Relaxed crystal structures

BaPbHf2O6 (Fm-3m), relaxed in r2SCAN:
{"group": "Fm-3m", "cell": {"a": 8.308}, "sites": [["Ba", "4a", 0, 0, 0], ["Pb", "4b", 0.5, 0.5, 0.5], ["Hf", "8c", 0.25, 0.25, 0.25], ["O", "24d", 0, 0.25, 0.25]]}

BaPbHfTiO6 (R3m), relaxed in r2SCAN:
{"group": "R3m", "cell": {"a": 5.762, "c": 14.097}, "sites": [["Ba", "3a", 0, 0, 0], ["Pb", "3a", 0, 0, 0.4802], ["Ti", "3a", 0, 0, 0.2473], ["Hf", "3a", 0, 0, 0.7513], ["O", "9b", 0.1582, 0.8418, 0.3435], ["O", "9b", 0.1714, 0.8286, 0.8429]]}

BaPbGaTaO6 (F-43m), relaxed in r2SCAN:
{"group": "F-43m", "cell": {"a": 8.008}, "sites": [["Ba", "4a", 0, 0, 0], ["Pb", "4b", 0.5, 0.5, 0.5], ["Ga", "4c", 0.25, 0.25, 0.25], ["Ta", "4d", 0.75, 0.75, 0.75], ["O", "24g", 0.5011, 0.25, 0.25]]}

BaPbScTaO6 (R3m), relaxed in r2SCAN:
{"group": "R3m", "cell": {"a": 5.78, "c": 14.337}, "sites": [["Ba", "3a", 0, 0, 0], ["Pb", "3a", 0, 0, 0.4809], ["Sc", "3a", 0, 0, 0.2497], ["Ta", "3a", 0, 0, 0.7542], ["O", "9b", 0.1663, 0.8337, 0.3462], ["O", "9b", 0.1616, 0.8384, 0.8367]]}

BaPbAlSbO6 (F-43m), relaxed in r2SCAN:
{"group": "F-43m", "cell": {"a": 7.906}, "sites": [["Ba", "4a", 0, 0, 0], ["Pb", "4b", 0.5, 0.5, 0.5], ["Al", "4c", 0.25, 0.25, 0.25], ["Sb", "4d", 0.75, 0.75, 0.75], ["O", "24g", 0.4969, 0.25, 0.25]]}
